Relaxed point defects in AgAlZn2TeS3 (Pmn21)

Each is one defect in a periodic cell, named by the atoms that it adds and removes. Nearby atoms may have rearranged, and its site needn't be the most stable one. Unless it was free, the lattice is the bulk crystal's, which may come from another functional.

Ag in place of one Al atom (Ag7Al5S18Te6Zn12, charge -2), loosely relaxed in r2SCAN:
48
Lattice="0 6.9817 -6.4469 8.0416 0 -6.4469 -8.0416 -6.9817 -6.4469" pbc="T T T"
Te -0.014 -1.13 -16.774
Ag -0.023 1.559 -15.996
S 0.01 -5.463 -13.783
S -2.167 -2.365 -13.718
S 5.894 4.596 -13.674
Te -3.988 1.059 -13.588
Te 4.02 1.07 -13.527
S 0.007 1.417 -13.506
Ag 0.004 -1.054 -13.042
Zn -1.906 -4.493 -12.799
Al -4.01 -1.428 -12.825
Zn -1.856 2.402 -12.747
Zn 1.853 2.415 -12.736
S -2.107 -4.522 -10.558
S -4.059 -1.419 -10.566
S 4.06 -1.43 -10.566
S 4.021 5.455 -10.572
S 2.088 -4.523 -10.539
S 6.15 2.332 -10.454
S -1.869 2.401 -10.384
S 1.891 2.397 -10.377
Te -0.003 -1.092 -10.259
Ag -4.022 -6.032 -9.891
Ag 4.002 1.002 -9.853
Ag -4.038 1.018 -9.837
Zn -2.195 -2.475 -9.617
Zn 2.17 -2.483 -9.61
Zn -5.975 -2.438 -9.639
Al 0.001 1.438 -9.593
Zn 5.97 4.538 -9.628
Zn 2.132 4.554 -9.548
S -5.869 -2.368 -7.271
S 0.003 1.476 -7.315
S -2.158 -2.409 -7.233
S 2.155 -2.415 -7.226
S 2.156 4.591 -7.212
Te 4.021 1.036 -7.113
Ag -0.007 -1.039 -6.648
Ag 0.005 6.003 -6.595
Al -4.008 -1.457 -6.39
Al 4.009 -1.474 -6.384
Zn -1.898 2.422 -6.355
Zn -6.079 -4.509 -6.343
Zn 1.91 2.423 -6.347
S 1.878 2.334 -4.008
Te 0.011 -1.076 -3.871
Zn -2.133 -2.42 -3.128
Al -0.005 1.454 -3.142

Ag in place of one Al atom (Ag7Al5S18Te6Zn12, charge -1, atomic moments summing to 0.7 μB), loosely relaxed in r2SCAN:
48
Lattice="0 6.9817 -6.4469 8.0416 0 -6.4469 -8.0416 -6.9817 -6.4469" pbc="T T T"
Te -0.019 -1.107 -16.818
Ag 0.001 1.552 -16.024
S 0.009 -5.463 -13.777
S -2.156 -2.377 -13.698
S 5.899 4.599 -13.666
Te -3.995 1.054 -13.603
Te 4.026 1.069 -13.524
S 0 1.45 -13.54
Ag 0.006 -1.005 -13.078
Zn -1.912 -4.524 -12.799
Al -4.011 -1.433 -12.828
Zn -1.884 2.395 -12.73
Zn 1.867 2.403 -12.72
S -4.024 -1.454 -10.562
S 4.049 -1.451 -10.557
S 3.997 5.483 -10.563
S -2.104 -4.586 -10.537
S 2.111 -4.565 -10.532
S 6.152 2.382 -10.453
S -1.862 2.393 -10.378
S 1.897 2.389 -10.37
Te 0.011 -1.104 -10.285
Ag -4.103 -5.994 -9.912
Ag 4.027 0.996 -9.872
Ag -4.003 0.986 -9.834
Zn -2.158 -2.502 -9.598
Zn 2.172 -2.499 -9.587
Zn -5.93 -2.401 -9.591
Al 0.007 1.427 -9.586
Zn 5.916 4.562 -9.6
Zn 2.109 4.555 -9.546
S 0.003 1.459 -7.313
S -5.877 -2.364 -7.242
S -2.153 -2.421 -7.23
S 2.155 -2.426 -7.218
S 2.148 4.595 -7.202
Te 4.012 1.046 -7.127
Ag -0.002 -1.05 -6.656
Ag 0.01 6.01 -6.651
Zn -6.075 -4.525 -6.352
Al -3.997 -1.457 -6.381
Al 4.008 -1.468 -6.382
Zn -1.892 2.421 -6.363
Zn 1.904 2.42 -6.355
S 1.838 2.409 -4.006
Te 0.002 -1.049 -3.875
Zn -2.126 -2.419 -3.126
Al -0.019 1.466 -3.138

Zn in place of one S atom (Ag6Al6S17Te6Zn13, charge +2), loosely relaxed in r2SCAN:
48
Lattice="0 6.9817 -6.4469 8.0416 0 -6.4469 -8.0416 -6.9817 -6.4469" pbc="T T T"
Te -0.022 -1.027 -16.782
Al -0.092 1.416 -15.896
Zn 2.356 2.134 -15.759
S -0.05 -5.553 -13.822
S -2.165 -2.401 -13.679
S 2.07 -2.349 -13.682
S 5.862 4.62 -13.65
S -0.058 1.455 -13.635
Te -3.954 1.041 -13.48
Te 3.944 1.108 -13.528
Ag -0.085 -1.039 -13.063
Zn -1.894 -4.544 -12.807
Al -4.043 -1.505 -12.824
Zn -1.911 2.511 -12.721
Zn 1.793 2.479 -12.662
S -4.04 -1.544 -10.55
S 3.997 -1.542 -10.565
S -1.817 -4.568 -10.45
S 6.129 2.389 -10.476
S 4.012 5.541 -10.495
S -1.818 2.436 -10.39
S 1.944 2.374 -10.368
Te -0.028 -1.063 -10.316
Ag -4.004 -5.928 -9.844
Ag 4.073 0.928 -9.846
Ag -3.501 0.728 -9.749
Zn -5.99 -2.421 -9.607
Al 0.052 1.468 -9.551
Zn 5.886 4.54 -9.576
Zn -2.145 -2.461 -9.543
Zn 2.122 4.565 -9.536
Zn 2.103 -2.14 -9.43
S -0.015 1.479 -7.298
S -2.186 -2.363 -7.211
S 2.112 4.591 -7.194
S 2.121 -2.37 -7.139
Te 4.028 1.066 -7.087
Zn -6.081 -4.602 -6.996
Ag -0.051 -0.976 -6.623
Ag -0.016 5.949 -6.642
Al -4.078 -1.479 -6.394
Zn -1.876 2.491 -6.357
Al 4.022 -1.42 -6.305
Zn 1.905 2.42 -6.34
S 1.856 2.379 -3.978
Te -0.002 -1.087 -3.891
Al -0.049 1.424 -3.203
Zn -2.12 -2.373 -3.079

Zn in place of one S atom (Ag6Al6S17Te6Zn13, charge -2), loosely relaxed in r2SCAN:
48
Lattice="0 6.9817 -6.4469 8.0416 0 -6.4469 -8.0416 -6.9817 -6.4469" pbc="T T T"
Te -0.018 -1.063 -16.919
Al 0.22 1.534 -16.148
S 0.062 -5.51 -13.862
Zn 0.754 1.308 -13.86
S -2.122 -2.414 -13.704
S 2.014 -2.329 -13.738
S 5.869 4.574 -13.728
Te -3.721 1.103 -13.531
Te 3.631 1.142 -13.442
Ag -0.187 -0.839 -12.953
Al -3.962 -1.405 -12.851
Zn -1.811 -4.545 -12.823
Zn -1.197 1.538 -12.451
Zn 0.6 3.334 -12.531
S 2.027 -4.556 -10.742
S -4.016 -1.515 -10.586
S 4.04 -1.482 -10.621
S 4.023 5.504 -10.556
S -1.759 -4.589 -10.508
S 6.133 2.382 -10.455
S 1.801 2.407 -10.302
Te 0.031 -1.132 -10.15
S -1.9 2.214 -10.233
Ag 3.914 0.972 -9.902
Ag -3.891 -5.971 -9.83
Ag -4.144 0.931 -9.747
Zn 2.187 -2.511 -9.611
Zn -5.981 -2.394 -9.633
Zn 5.955 4.582 -9.607
Zn -2.148 -2.465 -9.524
Zn 2.148 4.52 -9.512
Al 0.015 1.404 -9.392
S 2.239 -2.255 -7.277
S -2.274 -2.375 -7.24
S 2.184 4.62 -7.186
Te 4.079 1.114 -7.107
S -0.068 1.485 -7.137
Ag -0.111 -1.074 -6.669
Ag -0.039 5.961 -6.75
Zn -5.958 -4.537 -6.605
Al -4.103 -1.399 -6.481
Al 4.062 -1.402 -6.383
Zn -2.118 2.398 -6.381
Zn 1.922 2.439 -6.324
S 1.918 2.352 -3.983
Te -0.01 -1.106 -3.874
Zn -2.171 -2.532 -3.215
Al -0.014 1.451 -3.218

Zn in place of one S atom (Ag6Al6S17Te6Zn13, charge -4), loosely relaxed in r2SCAN:
48
Lattice="0 6.9817 -6.4469 8.0416 0 -6.4469 -8.0416 -6.9817 -6.4469" pbc="T T T"
Te 0.017 -1.285 -17.123
Al -0.004 1.198 -16.267
Zn -0.06 1.763 -14.021
S -0.059 -5.303 -13.919
S 2.146 -2.248 -13.812
S -2.12 -2.167 -13.74
S 5.857 4.698 -13.737
Te -4.065 1.176 -13.555
Te 4.058 1.242 -13.555
Zn -1.948 -4.298 -12.939
Al -4.018 -1.321 -12.82
Ag 0.82 -0.218 -12.794
Zn 1.736 2.379 -12.638
Zn -1.769 2.493 -12.634
S -1.892 -4.746 -10.713
S 1.833 -4.678 -10.681
S -3.924 -1.514 -10.618
S 3.843 -1.504 -10.572
S 6.123 2.417 -10.507
S 4.067 5.576 -10.54
Te -0.044 -1.053 -10.303
S -1.926 2.409 -10.283
S 1.915 2.454 -10.281
Ag 4.01 0.908 -9.971
Ag -4.209 0.908 -9.888
Ag -3.973 -5.906 -9.834
Zn -5.836 -2.34 -9.709
Al 0.001 1.419 -9.6
Zn 2.158 4.625 -9.586
Zn 5.962 4.611 -9.585
Zn 1.102 -3.211 -8.878
Zn -1.344 -3.547 -8.734
S 0.042 1.56 -7.303
Te 4.05 1.162 -7.199
S 2.178 4.675 -7.249
S -2.219 -2.194 -7.037
Ag -0.016 6.152 -6.969
S 2.162 -2.289 -6.947
Ag -0.012 -0.921 -6.634
Zn -6.15 -4.41 -6.49
Al 4.048 -1.329 -6.362
Zn -1.87 2.516 -6.424
Zn 1.947 2.51 -6.394
Al -4.094 -1.282 -6.341
S 1.903 2.382 -4.055
Te -0.037 -1.019 -3.83
Al -0.021 1.528 -3.256
Zn -2.301 -2.369 -3.229

Zn in place of one S atom (Ag6Al6S17Te6Zn13, charge +1, atomic moments summing to 0.5 μB), loosely relaxed in r2SCAN:
48
Lattice="0 6.9817 -6.4469 8.0416 0 -6.4469 -8.0416 -6.9817 -6.4469" pbc="T T T"
Te -0.071 -1.135 -16.772
Zn 2.277 2.233 -16.144
Al -0.027 1.318 -15.922
S -0.059 -5.543 -13.805
S -2.157 -2.401 -13.655
S 2.093 -2.335 -13.667
S 5.839 4.622 -13.651
Te 3.917 1.125 -13.584
S -0.072 1.457 -13.644
Te -3.976 1.046 -13.428
Ag -0.076 -1.013 -13.002
Zn -1.898 -4.54 -12.753
Al -4.041 -1.518 -12.805
Zn -1.896 2.519 -12.726
Zn 1.789 2.522 -12.737
S 4.092 -1.367 -10.585
S -4.017 -1.595 -10.541
S 6.124 2.362 -10.481
S 4.012 5.533 -10.465
S -1.815 -4.624 -10.416
S -1.836 2.414 -10.394
S 1.904 2.404 -10.409
Te 0.077 -1.098 -10.265
Ag -3.999 -5.937 -9.792
Ag -3.57 0.719 -9.778
Ag 4.014 1.043 -9.804
Zn -2.065 -2.479 -9.568
Zn -5.99 -2.427 -9.593
Al 0.046 1.447 -9.565
Zn 5.869 4.49 -9.555
Zn 2.293 -2.317 -9.472
Zn 2.112 4.563 -9.527
S -0.03 1.505 -7.304
S -2.18 -2.356 -7.224
S 2.113 4.583 -7.179
S 2.101 -2.297 -7.11
Te 4.028 1.09 -7.051
Zn -6.093 -4.58 -6.967
Ag -0.073 -0.945 -6.6
Ag -0.029 5.95 -6.63
Al -4.046 -1.423 -6.393
Zn -1.933 2.467 -6.378
Al 4.003 -1.418 -6.281
Zn 1.887 2.413 -6.313
S 1.859 2.357 -3.951
Te -0.006 -1.085 -3.857
Al -0.059 1.419 -3.188
Zn -2.143 -2.389 -3.093

Zn in place of one S atom (Ag6Al6S17Te6Zn13, charge -1, atomic moments summing to 0.5 μB), loosely relaxed in r2SCAN:
48
Lattice="0 6.9817 -6.4469 8.0416 0 -6.4469 -8.0416 -6.9817 -6.4469" pbc="T T T"
Te -0.01 -1.133 -16.945
Al 0.178 1.409 -16.193
S 0.086 -5.499 -13.858
Zn 0.761 1.398 -13.879
S -2.134 -2.411 -13.719
S 2.059 -2.337 -13.748
S 5.823 4.563 -13.705
Te -3.713 1.091 -13.54
Te 3.651 1.105 -13.434
Ag -0.231 -0.802 -13.048
Zn -1.804 -4.556 -12.842
Al -3.958 -1.414 -12.821
Zn -1.283 1.912 -12.546
Zn 0.854 3.246 -12.283
S 1.996 -4.595 -10.712
S -3.99 -1.513 -10.561
S 4.018 -1.52 -10.624
S 4.002 5.513 -10.564
S -1.753 -4.601 -10.52
S 6.128 2.368 -10.456
Te 0.023 -1.059 -10.282
S -1.918 2.257 -10.251
S 1.827 2.458 -10.226
Ag -3.886 -5.963 -9.852
Ag 3.948 0.938 -9.93
Zn 2.122 -2.517 -9.661
Ag -4.133 0.933 -9.739
Zn -5.944 -2.43 -9.638
Zn 5.924 4.564 -9.625
Zn -2.103 -2.466 -9.544
Al -0.013 1.436 -9.396
Zn 2.156 4.603 -9.437
S 2.158 -2.313 -7.281
S -2.205 -2.44 -7.242
Te 4.064 1.099 -7.131
S -0.082 1.446 -7.147
S 2.171 4.637 -7.131
Ag -0.093 5.988 -6.785
Zn -5.942 -4.532 -6.575
Ag -0.093 -1.12 -6.606
Al -4.054 -1.448 -6.483
Al 4 -1.417 -6.391
Zn -2.11 2.391 -6.372
Zn 1.91 2.428 -6.337
S 1.928 2.33 -3.997
Te -0.025 -1.108 -3.836
Zn -2.199 -2.514 -3.172
Al -0.007 1.461 -3.216

Zn in place of one S atom (Ag6Al6S17Te6Zn13, charge -3, atomic moments summing to 0.6 μB), loosely relaxed in r2SCAN:
48
Lattice="0 6.9817 -6.4469 8.0416 0 -6.4469 -8.0416 -6.9817 -6.4469" pbc="T T T"
Te -0.004 -1.293 -17.069
Al 0.003 1.205 -16.305
Zn -0.076 2.064 -14.145
S 0.015 -5.36 -13.888
S 2.126 -2.278 -13.792
S -2.116 -2.238 -13.737
S 5.831 4.654 -13.686
Te -3.848 1.184 -13.543
Te 3.906 1.215 -13.481
Ag 0.635 -0.165 -13.212
Zn -1.908 -4.38 -12.95
Al -3.976 -1.332 -12.797
Zn 1.536 2.405 -12.474
Zn -1.603 2.688 -12.482
S -1.875 -4.728 -10.703
S 1.871 -4.696 -10.68
S 3.819 -1.568 -10.564
S -3.917 -1.514 -10.586
Te -0.045 -0.987 -10.516
S 6.121 2.375 -10.477
S 4.018 5.542 -10.536
S -1.946 2.398 -10.208
S 1.893 2.414 -10.197
Ag 4.037 0.844 -9.947
Ag -3.957 -5.933 -9.832
Ag -4.189 0.889 -9.816
Zn -5.827 -2.37 -9.693
Zn 5.918 4.571 -9.584
Al -0.028 1.41 -9.517
Zn 2.13 4.613 -9.526
Zn 1.272 -2.973 -9.15
Zn -1.22 -3.148 -9.019
Te 4.034 1.12 -7.183
S -0.006 1.507 -7.247
S 2.193 4.674 -7.202
S -2.213 -2.198 -7.08
S 2.126 -2.354 -7.026
Ag -0.033 6.102 -6.913
Ag 0.007 -0.97 -6.575
Zn -6.023 -4.469 -6.519
Al 3.999 -1.372 -6.36
Zn -1.958 2.454 -6.397
Zn 1.934 2.49 -6.38
Al -4.108 -1.319 -6.339
S 1.914 2.36 -4.042
Te -0.061 -1.059 -3.798
Zn -2.327 -2.366 -3.152
Al -0.005 1.501 -3.231

Zn in place of one S atom (Ag6Al6S17Te6Zn13, charge -5, atomic moments summing to 0.5 μB), loosely relaxed in r2SCAN:
48
Lattice="0 6.9817 -6.4469 8.0416 0 -6.4469 -8.0416 -6.9817 -6.4469" pbc="T T T"
Te 0.032 -1.273 -17.151
Al 0.016 1.209 -16.269
S -0.041 -5.331 -13.958
Zn -0.067 1.606 -13.982
S 2.045 -2.266 -13.824
S 5.858 4.722 -13.761
S -2.098 -2.172 -13.737
Te -4.048 1.167 -13.569
Te 4.095 1.245 -13.584
Zn -1.913 -4.313 -12.949
Al -4.008 -1.33 -12.835
Zn 1.769 2.372 -12.705
Zn -1.761 2.501 -12.637
Ag 0.859 -0.187 -12.445
S -1.852 -4.747 -10.726
S 1.848 -4.697 -10.704
S -3.932 -1.519 -10.634
S 3.773 -1.469 -10.519
S 6.143 2.438 -10.532
S 4.112 5.612 -10.539
S -1.915 2.422 -10.294
S 1.919 2.49 -10.331
Te -0.133 -1.154 -10.041
Ag 4 0.961 -10.013
Ag -4.183 0.915 -9.907
Ag -3.939 -5.87 -9.85
Zn -5.84 -2.354 -9.708
Al 0.021 1.4 -9.677
Zn 5.992 4.631 -9.585
Zn 2.165 4.662 -9.633
Zn -1.299 -3.527 -8.666
Zn 1.172 -3.443 -8.684
S 0.053 1.623 -7.351
S 2.193 4.685 -7.283
Te 4.082 1.19 -7.232
S -2.376 -2.242 -6.953
Ag -0.013 6.139 -6.999
S 2.168 -2.193 -6.891
Ag -0.136 -0.911 -6.781
Zn -6.135 -4.421 -6.52
Zn -1.855 2.549 -6.456
Al 4.073 -1.286 -6.358
Zn 1.966 2.507 -6.437
Al -4.258 -1.245 -6.289
S 1.913 2.368 -4.097
Te -0.053 -1.019 -3.904
Zn -2.331 -2.348 -3.26
Al -0.011 1.512 -3.297

Zn in place of one Te atom (Ag6Al6S18Te5Zn13, charge +2), relaxed in r2SCAN:
48
Lattice="0 6.9817 -6.4469 8.0416 0 -6.4469 -8.0416 -6.9817 -6.4469" pbc="T T T"
Te -0.026 -1.071 -16.739
Al -0.027 1.434 -15.972
S -0.005 -5.538 -13.78
S 0.005 1.487 -13.696
S 5.909 4.587 -13.66
S -2.144 -2.409 -13.614
S 2.142 -2.407 -13.625
Ag -0.002 -1.048 -13.509
Te -4 1.058 -13.53
Te 4.039 1.056 -13.5
Zn -1.897 -4.602 -12.828
Al -4.03 -1.463 -12.8
Zn -1.917 2.429 -12.752
Zn 1.936 2.425 -12.743
Zn 0.057 -0.612 -10.928
S -1.865 -4.623 -10.457
S 1.801 -4.609 -10.475
S 4.014 -1.479 -10.532
S -4.029 -1.419 -10.513
S 4.037 5.509 -10.526
S -1.916 2.417 -10.414
S 1.913 2.409 -10.41
S 6.172 2.373 -10.436
Ag -4.049 -5.987 -9.85
Ag 4.037 1.005 -9.828
Ag -4.092 1.082 -9.795
Zn -5.952 -2.432 -9.563
Al -0.001 1.631 -9.579
Zn 5.893 4.513 -9.551
Zn 2.146 4.596 -9.526
Zn -2.597 -2.776 -9.414
Zn 2.588 -2.811 -9.393
S -0.005 1.447 -7.359
S -2.135 -2.392 -7.228
S 2.157 -2.402 -7.215
S 2.135 4.592 -7.184
Te 4.018 1.048 -7.091
Ag 0.031 -1.006 -6.687
Ag -0.002 5.961 -6.63
Zn -6.151 -4.602 -6.396
Al -4.019 -1.455 -6.361
Al 4.052 -1.449 -6.346
Zn -1.874 2.433 -6.33
Zn 1.903 2.417 -6.349
S 1.889 2.401 -3.994
Te 0.041 -1.058 -3.926
Al 0.012 1.452 -3.155
Zn -2.065 -2.353 -3.11

Zn in place of one Te atom (Ag6Al6S18Te5Zn13, charge -2), relaxed in r2SCAN:
48
Lattice="0 6.9817 -6.4469 8.0416 0 -6.4469 -8.0416 -6.9817 -6.4469" pbc="T T T"
Te -0.029 -1.109 -16.689
Al 0.014 1.437 -16.006
S -0.004 -5.505 -13.778
S 0.013 1.429 -13.706
S 5.909 4.617 -13.661
S -2.164 -2.411 -13.586
S 2.162 -2.411 -13.576
Te -3.987 1.047 -13.512
Te 4.044 1.06 -13.544
Ag 0.023 -1.071 -13.038
Al -4.059 -1.459 -12.752
Zn -1.874 2.504 -12.763
Zn 1.933 2.473 -12.772
Zn -1.894 -4.606 -12.719
S 4.088 -1.435 -10.55
S -4.117 -1.56 -10.527
S 4.044 5.524 -10.542
S 1.94 -4.762 -10.413
S -1.887 -4.713 -10.41
S 6.135 2.386 -10.427
S -1.882 2.472 -10.443
S 1.878 2.513 -10.444
Zn 0.021 -0.996 -10.173
Zn -1.886 -2.283 -9.852
Zn 1.89 -2.336 -9.876
Ag -3.901 0.91 -9.859
Ag 3.884 1.018 -9.859
Ag -4.065 -5.971 -9.818
Al 0.004 1.332 -9.755
Zn 2.112 4.625 -9.578
Zn -5.957 -2.476 -9.497
Zn 5.882 4.534 -9.51
S -0.009 1.499 -7.381
S -2.146 -2.404 -7.296
S 2.182 -2.414 -7.271
S 2.135 4.597 -7.218
Te 4.016 1.061 -7.084
Ag 0.03 -1.019 -6.853
Ag 0.005 5.977 -6.574
Al 3.998 -1.485 -6.376
Zn -1.867 2.426 -6.365
Zn 1.855 2.409 -6.369
Zn -6.135 -4.606 -6.279
Al -3.929 -1.463 -6.34
Te 0.01 -1.025 -3.959
S 1.848 2.368 -3.993
Al -0.032 1.443 -3.158
Zn -2.103 -2.383 -3.146

Zn in place of one Te atom (Ag6Al6S18Te5Zn13, charge -4), relaxed in r2SCAN:
48
Lattice="0 6.9817 -6.4469 8.0416 0 -6.4469 -8.0416 -6.9817 -6.4469" pbc="T T T"
S 2.003 2.176 -16.898
Te -0.05 -1.096 -16.621
Al 0.02 1.504 -16.118
S 0.029 1.911 -13.926
S 0.008 -5.522 -13.746
S -2.168 -2.396 -13.598
S 2.094 -2.372 -13.557
S 5.949 4.63 -13.611
Te -3.979 1.024 -13.5
Te 4.068 1.041 -13.463
Al -4.035 -1.487 -12.75
Zn -1.893 -4.544 -12.747
Zn -1.914 2.484 -12.695
Zn 1.996 2.484 -12.717
Ag -0.029 -0.109 -12.536
Zn 0 -1.492 -10.579
S -1.932 -4.751 -10.458
S -4.131 -1.57 -10.513
S 4.02 5.433 -10.489
S 4.092 -1.484 -10.45
S -1.84 2.378 -10.391
S 1.827 2.389 -10.412
S 6.14 2.352 -10.336
Al -0.015 0.92 -9.919
Ag -4.033 -6.06 -9.8
Ag -3.876 0.879 -9.78
Ag 3.849 0.975 -9.788
Zn -1.967 -2.254 -9.633
Zn 1.934 -2.332 -9.646
Zn 2.028 4.516 -9.556
Zn 5.877 4.507 -9.452
Zn -5.96 -2.453 -9.425
Ag -0.016 -0.94 -8.07
S 0.006 1.608 -7.272
S -2.26 -2.419 -7.153
S 2.258 -2.392 -7.155
S 2.135 4.607 -7.186
Te 4.006 1.073 -7.015
Ag 0.031 5.98 -6.495
Zn -6.107 -4.54 -6.295
Al -4.043 -1.495 -6.253
Al 4.062 -1.466 -6.315
Zn -1.816 2.433 -6.261
Zn 1.815 2.44 -6.253
Te 0.016 -1.061 -4.038
S 1.871 2.365 -3.889
Zn -2.036 -2.447 -3.11
Al -0.015 1.377 -3.121

Zn in place of one Te atom (Ag6Al6S18Te5Zn13, charge +1, atomic moments summing to 0.5 μB), loosely relaxed in r2SCAN:
48
Lattice="0 6.9817 -6.4469 8.0416 0 -6.4469 -8.0416 -6.9817 -6.4469" pbc="T T T"
Te -0.002 -1.094 -16.735
Al -0.039 1.409 -15.978
S -0.002 -5.524 -13.787
S 0.007 1.453 -13.699
S 5.895 4.603 -13.677
S -2.157 -2.414 -13.606
S 2.117 -2.386 -13.615
Te -4 1.062 -13.54
Te 4.044 1.071 -13.528
Ag -0.049 -1.046 -13.265
Zn -1.885 -4.608 -12.781
Al -4.04 -1.448 -12.786
Zn -1.904 2.448 -12.779
Zn 1.925 2.43 -12.77
S 4.019 -1.468 -10.551
S 1.803 -4.626 -10.47
S -4.018 -1.453 -10.519
S 6.172 2.382 -10.462
S 4.047 5.499 -10.537
S -1.902 -4.686 -10.431
Zn -0.38 -0.889 -10.351
S -1.893 2.439 -10.441
S 1.931 2.443 -10.444
Ag -4.086 -6.006 -9.848
Ag 4.02 1.025 -9.842
Ag -4.049 1.054 -9.844
Al 0.035 1.531 -9.665
Zn -2.131 -2.532 -9.643
Zn -5.91 -2.44 -9.552
Zn 5.915 4.518 -9.544
Zn 2.135 4.601 -9.548
Zn 2.581 -2.798 -9.419
S 0.023 1.486 -7.389
S -2.148 -2.401 -7.272
S 2.14 -2.381 -7.237
S 2.137 4.603 -7.203
Te 4.023 1.058 -7.102
Ag -0.046 -0.971 -6.724
Ag -0.006 5.97 -6.618
Zn -6.142 -4.587 -6.394
Al -4.01 -1.462 -6.394
Al 4.039 -1.44 -6.358
Zn -1.852 2.439 -6.369
Zn 1.908 2.428 -6.354
S 1.883 2.398 -3.999
Te 0.038 -1.031 -3.939
Al 0.003 1.463 -3.161
Zn -2.063 -2.364 -3.132

Zn in place of one Te atom (Ag6Al6S18Te5Zn13, charge -1, atomic moments summing to 0.5 μB), relaxed in r2SCAN:
48
Lattice="0 6.9817 -6.4469 8.0416 0 -6.4469 -8.0416 -6.9817 -6.4469" pbc="T T T"
Te 0.024 -1.133 -16.717
Al 0.012 1.391 -16.016
S 0.009 -5.508 -13.785
S 0.005 1.463 -13.723
S 5.884 4.623 -13.665
S -2.131 -2.404 -13.605
S 2.145 -2.408 -13.599
Te -3.981 1.052 -13.516
Te 4.037 1.064 -13.532
Ag 0.018 -1.029 -13.206
Zn -1.888 -4.607 -12.765
Zn -1.89 2.501 -12.756
Zn 1.927 2.475 -12.78
Al -4.009 -1.456 -12.743
S 4.053 5.523 -10.552
S -3.937 -1.567 -10.501
S 3.93 -1.486 -10.527
S 1.891 2.526 -10.453
S -1.885 -4.756 -10.436
S 1.919 -4.745 -10.421
S 6.138 2.377 -10.446
S -1.904 2.477 -10.438
Zn 0.001 -0.96 -10.141
Ag 3.903 1 -9.883
Ag -4.103 -5.986 -9.823
Ag -3.925 0.922 -9.848
Al 0.011 1.409 -9.764
Zn -1.781 -2.499 -9.692
Zn 1.827 -2.486 -9.708
Zn 2.113 4.646 -9.568
Zn -5.854 -2.457 -9.527
Zn 5.909 4.523 -9.541
S -0.001 1.523 -7.403
S 2.136 -2.384 -7.266
S -2.153 -2.38 -7.244
S 2.166 4.626 -7.205
Te 4.013 1.069 -7.11
Ag 0.009 -0.954 -6.773
Ag -0.006 5.974 -6.602
Al 3.991 -1.457 -6.385
Zn -1.865 2.436 -6.374
Zn 1.87 2.437 -6.383
Zn -6.131 -4.602 -6.306
Al -3.987 -1.455 -6.329
S 1.861 2.387 -4.011
Te -0.033 -1.035 -3.929
Al -0.021 1.458 -3.165
Zn -2.19 -2.37 -3.136

Zn in place of one Te atom (Ag6Al6S18Te5Zn13, charge -3, atomic moments summing to 0.5 μB), loosely relaxed in r2SCAN:
48
Lattice="0 6.9817 -6.4469 8.0416 0 -6.4469 -8.0416 -6.9817 -6.4469" pbc="T T T"
Te -0.034 -1.051 -16.659
Al 0.016 1.531 -16.102
S 0.016 1.849 -13.886
S -0.003 -5.534 -13.761
S -2.128 -2.358 -13.586
S 2.018 -2.349 -13.553
S 5.978 4.572 -13.622
Te -4.024 1.008 -13.54
Te 4.054 1.017 -13.483
Al -4.043 -1.507 -12.768
Zn -1.872 -4.514 -12.742
Zn -1.956 2.423 -12.717
Zn 1.997 2.462 -12.717
Ag 0.046 -0.19 -12.494
S 1.977 -4.725 -10.45
S -4.135 -1.574 -10.522
S 4.046 5.462 -10.468
S -1.882 -4.575 -10.434
S 4.072 -1.487 -10.42
Zn 0.041 -1.414 -10.424
S -1.887 2.359 -10.404
S 1.844 2.365 -10.406
S 6.165 2.358 -10.389
Al -0.046 1.022 -9.95
Ag -3.974 -5.975 -9.856
Ag -3.972 0.886 -9.81
Ag 3.924 0.997 -9.797
Zn 2.048 4.523 -9.573
Zn 1.977 -2.329 -9.535
Zn -2.022 -2.121 -9.503
Zn 5.914 4.517 -9.461
Zn -5.98 -2.465 -9.444
Ag -0.107 -0.96 -7.945
S 0.02 1.521 -7.404
S 2.141 4.548 -7.202
S -2.343 -2.463 -7.106
S 2.284 -2.401 -7.107
Te 4.066 1.051 -7.018
Ag 0.048 5.962 -6.538
Zn -6.131 -4.541 -6.313
Al 4.115 -1.495 -6.294
Zn -1.812 2.356 -6.326
Zn 1.849 2.356 -6.326
Al -4.114 -1.501 -6.222
Te 0.018 -1.073 -4.059
S 1.855 2.361 -3.947
Zn -2.033 -2.444 -3.121
Al -0.011 1.365 -3.138

Zn in place of one Ag atom (Ag5Al6S18Te6Zn13, charge +1), loosely relaxed in r2SCAN:
48
Lattice="0 6.9817 -6.4469 8.0416 0 -6.4469 -8.0416 -6.9817 -6.4469" pbc="T T T"
Te 0.008 -1.066 -16.783
Al -0.005 1.459 -16.069
S 0.019 -5.517 -13.816
S 0.002 1.488 -13.797
S -2.15 -2.391 -13.697
S 5.857 4.571 -13.703
Te -3.997 1.079 -13.556
Te 4.002 1.099 -13.569
Ag 0.033 -1.025 -13.185
Zn -1.862 -4.544 -12.817
Al -4.022 -1.456 -12.848
Zn -1.869 2.438 -12.805
Zn 1.862 2.45 -12.794
S -4.007 -1.484 -10.575
S 4.021 -1.476 -10.56
S 4.013 5.502 -10.576
S -1.879 -4.587 -10.462
S 1.877 -4.584 -10.452
S 6.156 2.392 -10.472
Te -0.004 -1.07 -10.401
S -1.866 2.376 -10.449
S 1.859 2.387 -10.443
Ag -4.04 -5.978 -9.871
Ag -4.045 0.989 -9.893
Ag 4 1.008 -9.884
Zn -5.901 -2.434 -9.595
Zn -2.105 -2.418 -9.617
Zn 2.087 -2.417 -9.618
Al -0.005 1.413 -9.615
Zn 2.135 4.542 -9.591
Zn 5.915 4.562 -9.599
S 0.002 1.296 -7.305
S -5.821 -2.4 -7.243
S -2.011 -2.286 -7.207
S 2.011 -2.291 -7.212
S 2.118 4.588 -7.247
Te 4.044 1.074 -7.123
Zn -0.004 -1.033 -6.601
Ag -0.031 5.973 -6.646
Zn -6.128 -4.556 -6.36
Al -3.987 -1.412 -6.377
Al 3.998 -1.428 -6.389
Zn -1.898 2.408 -6.364
Zn 1.912 2.417 -6.37
Te -0.014 -1.061 -3.976
S 1.881 2.388 -4.028
Zn -2.151 -2.452 -3.154
Al -0.004 1.493 -3.184
